Relaxed surfaces of Ta3SC2 (R3m)

Miller indices refer to the conventional cell with roughly a = 3.2 Å, c = 24.8 Å. A slab's termination, or an adsorbate's site, needn't be the most stable one. Unless it was free, the lattice is the bulk crystal's, which may come from another functional.

A (0001) slab (8 C, 4 S and 12 Ta atoms), relaxed in r2SCAN with the first 14 atoms held:
24
Lattice="3.1742 0 0 0 5.4979 0 0 0 32.1281" pbc="T T F"
Ta 0 0 11.712
Ta 1.587 2.749 11.712
C 0 1.833 13.058
C 1.587 4.582 13.058
Ta 1.587 0.916 14.344
Ta 0 3.665 14.344
S 0 1.833 16.064
S 1.587 4.582 16.064
Ta 1.587 0.916 17.908
Ta 0 3.665 17.908
C 0 0 19.094
C 1.587 2.749 19.094
Ta 0 1.833 20.326
Ta 1.587 4.582 20.326
S 0 0.02 7.587
Ta 1.587 4.578 9.242
Ta 0 1.833 9.295
C 1.587 0.909 10.428
C 0 3.666 10.491
C 1.587 0.937 21.622
C 0 3.653 21.694
Ta 1.587 2.742 22.791
Ta 0 0.046 22.919
S 1.587 0.997 24.564

A (0001) slab (4 C, 2 S and 6 Ta atoms), relaxed in r2SCAN with the first 5 atoms held:
12
Lattice="3.1742 0 0 -1.5871 2.7489 0 0 0 30.4079" pbc="T T F"
Ta 0 0 11.712
C 0 1.833 13.058
Ta 1.587 0.916 14.344
S 0 1.833 16.064
Ta 1.587 0.916 17.908
S 0 0 7.605
Ta 0 1.833 9.244
C 1.587 0.916 10.482
C 0 0 19.121
Ta 0 1.833 20.424
C 1.587 0.916 21.731
Ta 0 0 22.876
